Relaxed structures: P63/mmc MoTe2(0001) on F-43m InSb(110)

11 cells of MoTe2(0001) on 4 of InSb(110), with [5-4-10] along [1-10]; the film is strained by +3.6% and −2.9% in the plane and +0.1% along its normal. The learned potential PET-MAD placed the film on the substrate, for up to three pairs of terminations. DFT then relaxed up to 6 Å on each side of the interface, with the rest of the substrate held and the rest of the film rigid, and the same atoms of each slab alone.

The interface (40 In, 44 Mo, 40 Sb and 88 Te atoms), relaxed in r2SCAN+rVV10:
212
Lattice="9.2313 0 0 0 13.055 0 0 0 64" pbc="T T F"
Sb 0 5.098 7.268
Sb 4.616 5.098 7.268
Sb 0 11.625 7.268
Sb 4.616 11.625 7.268
In 2.305 3.734 8.085
In 6.92 3.734 8.085
In 2.305 10.262 8.085
In 6.92 10.262 8.085
In 0.006 6.472 9.769
In 4.622 6.472 9.769
In 0.006 13 9.769
In 4.622 13 9.769
Sb 2.314 1.583 9.863
Sb 6.93 1.583 9.863
Sb 2.314 8.11 9.863
Sb 6.93 8.11 9.863
In 2.308 3.264 12.137
In 6.923 3.264 12.137
Sb 0 4.896 12.137
Sb 4.616 4.896 12.137
In 2.308 9.791 12.137
In 6.923 9.791 12.137
Sb 0 11.423 12.137
Sb 4.616 11.423 12.137
In 0 0 14.445
In 4.616 0 14.445
Sb 2.308 1.632 14.445
Sb 6.923 1.632 14.445
In 0 6.528 14.445
In 4.616 6.528 14.445
Sb 2.308 8.159 14.445
Sb 6.923 8.159 14.445
In 2.308 3.264 16.753
In 6.923 3.264 16.753
Sb 0 4.896 16.753
Sb 4.616 4.896 16.753
In 2.308 9.791 16.753
In 6.923 9.791 16.753
Sb 0 11.423 16.753
Sb 4.616 11.423 16.753
In 0 0 19.061
In 4.616 0 19.061
Sb 2.308 1.632 19.061
Sb 6.923 1.632 19.061
In 0 6.528 19.061
In 4.616 6.528 19.061
Sb 2.308 8.159 19.061
Sb 6.923 8.159 19.061
In 2.308 3.264 21.369
In 6.923 3.264 21.369
Sb 0 4.896 21.369
Sb 4.616 4.896 21.369
In 2.308 9.791 21.369
In 6.923 9.791 21.369
Sb 0 11.423 21.369
Sb 4.616 11.423 21.369
In 0 0 23.676
In 4.616 0 23.676
Sb 2.308 1.632 23.676
Sb 6.923 1.632 23.676
In 0 6.528 23.676
In 4.616 6.528 23.676
Sb 2.308 8.159 23.676
Sb 6.923 8.159 23.676
Sb 9.219 11.343 25.927
Sb 4.61 11.376 25.946
In 2.3 3.205 26.044
Sb 4.612 4.856 25.972
Sb 9.226 4.852 25.964
In 2.316 9.735 26.01
In 6.913 3.196 26.058
In 6.907 9.713 26.053
In 9.179 0.409 27.731
In 4.544 0.442 27.763
In 0.045 6.994 27.764
In 4.654 6.979 27.804
Sb 2.227 1.832 28.53
Sb 6.878 1.792 28.529
Sb 2.35 8.425 28.511
Sb 6.969 8.387 28.56
Te 0.297 0.922 31.911
Te 3.692 2.121 31.929
Te 7.022 3.331 31.941
Te 1.144 4.496 31.912
Te 4.506 5.682 31.913
Te 7.865 6.844 31.941
Te 5.324 9.232 31.925
Te 8.698 10.414 31.894
Te 2.82 11.605 31.895
Te 6.171 12.788 31.911
Te 1.964 8.019 31.987
Mo 2.297 0.537 33.685
Mo 5.671 1.727 33.709
Mo 9.015 2.917 33.701
Mo 3.132 4.107 33.702
Mo 6.478 5.296 33.73
Mo 0.603 6.449 33.747
Mo 3.976 7.652 33.724
Mo 7.329 8.85 33.696
Mo 1.446 10.043 33.704
Mo 4.798 11.223 33.703
Mo 8.161 12.394 33.693
Te 0.306 0.917 35.474
Te 3.667 2.109 35.48
Te 7.03 3.3 35.501
Te 1.151 4.464 35.51
Te 4.491 5.669 35.51
Te 7.845 6.872 35.513
Te 1.98 8.055 35.506
Te 5.342 9.242 35.493
Te 8.692 10.422 35.488
Te 2.817 11.617 35.487
Te 6.182 12.788 35.488
Te 2.326 0.546 38.989
Te 5.683 1.733 38.989
Te 9.04 2.92 38.989
Te 3.166 4.106 38.989
Te 6.523 5.293 38.989
Te 0.648 6.48 38.989
Te 4.005 7.667 38.989
Te 7.362 8.854 38.989
Te 1.487 10.04 38.989
Te 4.844 11.227 38.989
Te 8.201 12.414 38.989
Mo 0.342 0.937 40.781
Mo 3.699 2.124 40.781
Mo 7.055 3.311 40.781
Mo 1.181 4.498 40.781
Mo 4.538 5.684 40.781
Mo 7.895 6.871 40.781
Mo 2.02 8.058 40.781
Mo 5.377 9.245 40.781
Mo 8.734 10.432 40.781
Mo 2.859 11.618 40.781
Mo 6.216 12.805 40.781
Te 2.323 0.546 42.574
Te 5.68 1.733 42.574
Te 9.036 2.92 42.574
Te 3.162 4.106 42.574
Te 6.519 5.293 42.574
Te 0.644 6.48 42.574
Te 4.001 7.667 42.574
Te 7.358 8.854 42.574
Te 1.484 10.04 42.574
Te 4.84 11.227 42.574
Te 8.197 12.414 42.574
Te 0.334 0.933 46.111
Te 3.691 2.12 46.111
Te 7.047 3.306 46.111
Te 1.173 4.493 46.111
Te 4.53 5.68 46.111
Te 7.887 6.867 46.111
Te 2.012 8.054 46.111
Te 5.369 9.241 46.111
Te 8.726 10.427 46.111
Te 2.851 11.614 46.111
Te 6.208 12.801 46.111
Mo 2.316 0.542 47.903
Mo 5.673 1.729 47.903
Mo 9.03 2.916 47.903
Mo 3.155 4.103 47.903
Mo 6.512 5.29 47.903
Mo 0.638 6.476 47.903
Mo 3.995 7.663 47.903
Mo 7.351 8.85 47.903
Mo 1.477 10.037 47.903
Mo 4.834 11.224 47.903
Mo 8.191 12.411 47.903
Te 0.334 0.934 49.695
Te 3.691 2.121 49.695
Te 7.048 3.308 49.695
Te 1.173 4.494 49.695
Te 4.53 5.681 49.695
Te 7.887 6.868 49.695
Te 2.012 8.055 49.695
Te 5.369 9.242 49.695
Te 8.726 10.428 49.695
Te 2.852 11.615 49.695
Te 6.208 12.802 49.695
Te 2.359 0.578 53.185
Te 5.715 1.765 53.185
Te 9.072 2.951 53.185
Te 3.198 4.138 53.185
Te 6.555 5.325 53.185
Te 0.68 6.512 53.185
Te 4.037 7.699 53.185
Te 7.394 8.886 53.185
Te 1.52 10.072 53.185
Te 4.876 11.259 53.185
Te 8.233 12.446 53.185
Mo 0.371 0.968 54.974
Mo 3.728 2.155 54.974
Mo 7.085 3.342 54.974
Mo 1.21 4.529 54.974
Mo 4.567 5.715 54.974
Mo 7.924 6.902 54.974
Mo 2.049 8.089 54.974
Mo 5.406 9.276 54.974
Mo 8.763 10.463 54.974
Mo 2.888 11.649 54.974
Mo 6.245 12.836 54.974
Te 2.356 0.578 56.762
Te 5.713 1.765 56.762
Te 9.069 2.951 56.762
Te 3.195 4.138 56.762
Te 6.552 5.325 56.762
Te 0.677 6.512 56.762
Te 4.034 7.699 56.762
Te 7.391 8.886 56.762
Te 1.517 10.072 56.762
Te 4.873 11.259 56.762
Te 8.23 12.446 56.762

The strained slab of P63/mmc MoTe2(0001) alone (44 Mo and 88 Te atoms), relaxed in r2SCAN+rVV10:
132
Lattice="9.2313 0 0 0 13.055 0 0 0 38.4" pbc="T T F"
Te 0.331 0.905 6.786
Te 3.688 2.092 6.786
Te 7.045 3.279 6.786
Te 1.17 4.466 6.786
Te 4.527 5.652 6.786
Te 7.884 6.839 6.786
Te 2.01 8.026 6.786
Te 5.366 9.213 6.786
Te 8.723 10.4 6.786
Te 2.849 11.586 6.786
Te 6.205 12.773 6.786
Mo 2.314 0.518 8.573
Mo 5.671 1.705 8.573
Mo 9.028 2.892 8.573
Mo 3.153 4.079 8.573
Mo 6.51 5.266 8.573
Mo 0.635 6.452 8.573
Mo 3.992 7.639 8.573
Mo 7.349 8.826 8.573
Mo 1.475 10.013 8.573
Mo 4.831 11.2 8.573
Mo 8.188 12.386 8.573
Te 0.33 0.907 10.363
Te 3.687 2.093 10.363
Te 7.043 3.28 10.363
Te 1.169 4.467 10.363
Te 4.526 5.654 10.363
Te 7.883 6.841 10.363
Te 2.008 8.027 10.363
Te 5.365 9.214 10.363
Te 8.722 10.401 10.363
Te 2.847 11.588 10.363
Te 6.204 12.775 10.363
Te 2.324 0.551 13.841
Te 5.68 1.738 13.841
Te 9.037 2.925 13.841
Te 3.163 4.111 13.841
Te 6.52 5.298 13.841
Te 0.645 6.485 13.841
Te 4.002 7.672 13.841
Te 7.359 8.859 13.841
Te 1.484 10.046 13.841
Te 4.841 11.232 13.841
Te 8.198 12.419 13.841
Mo 0.339 0.942 15.633
Mo 3.696 2.129 15.633
Mo 7.052 3.316 15.633
Mo 1.178 4.503 15.633
Mo 4.535 5.689 15.633
Mo 7.892 6.876 15.633
Mo 2.017 8.063 15.633
Mo 5.374 9.25 15.633
Mo 8.731 10.437 15.633
Mo 2.856 11.623 15.633
Mo 6.213 12.81 15.633
Te 2.32 0.551 17.426
Te 5.677 1.738 17.426
Te 9.033 2.925 17.426
Te 3.159 4.111 17.426
Te 6.516 5.298 17.426
Te 0.641 6.485 17.426
Te 3.998 7.672 17.426
Te 7.355 8.859 17.426
Te 1.48 10.046 17.426
Te 4.837 11.232 17.426
Te 8.194 12.419 17.426
Te 0.331 0.938 20.963
Te 3.688 2.125 20.963
Te 7.044 3.311 20.963
Te 1.17 4.498 20.963
Te 4.527 5.685 20.963
Te 7.884 6.872 20.963
Te 2.009 8.059 20.963
Te 5.366 9.245 20.963
Te 8.723 10.432 20.963
Te 2.848 11.619 20.963
Te 6.205 12.806 20.963
Mo 2.313 0.547 22.755
Mo 5.67 1.734 22.755
Mo 9.027 2.921 22.755
Mo 3.152 4.108 22.755
Mo 6.509 5.295 22.755
Mo 0.635 6.481 22.755
Mo 3.992 7.668 22.755
Mo 7.348 8.855 22.755
Mo 1.474 10.042 22.755
Mo 4.831 11.229 22.755
Mo 8.188 12.415 22.755
Te 0.331 0.939 24.547
Te 3.688 2.126 24.547
Te 7.045 3.312 24.547
Te 1.17 4.499 24.547
Te 4.527 5.686 24.547
Te 7.884 6.873 24.547
Te 2.009 8.06 24.547
Te 5.366 9.247 24.547
Te 8.723 10.434 24.547
Te 2.849 11.62 24.547
Te 6.205 12.807 24.547
Te 2.356 0.583 28.037
Te 5.713 1.77 28.037
Te 9.069 2.957 28.037
Te 3.195 4.143 28.037
Te 6.552 5.33 28.037
Te 0.677 6.517 28.037
Te 4.034 7.704 28.037
Te 7.391 8.891 28.037
Te 1.516 10.077 28.037
Te 4.873 11.264 28.037
Te 8.23 12.451 28.037
Mo 0.368 0.973 29.827
Mo 3.725 2.16 29.827
Mo 7.082 3.347 29.827
Mo 1.207 4.534 29.827
Mo 4.564 5.72 29.827
Mo 7.921 6.907 29.827
Mo 2.046 8.094 29.827
Mo 5.403 9.281 29.827
Mo 8.76 10.468 29.827
Mo 2.885 11.654 29.827
Mo 6.242 12.841 29.827
Te 2.353 0.583 31.614
Te 5.71 1.77 31.614
Te 9.066 2.957 31.614
Te 3.192 4.143 31.614
Te 6.549 5.33 31.614
Te 0.674 6.517 31.614
Te 4.031 7.704 31.614
Te 7.388 8.891 31.614
Te 1.514 10.077 31.614
Te 4.87 11.264 31.614
Te 8.227 12.451 31.614
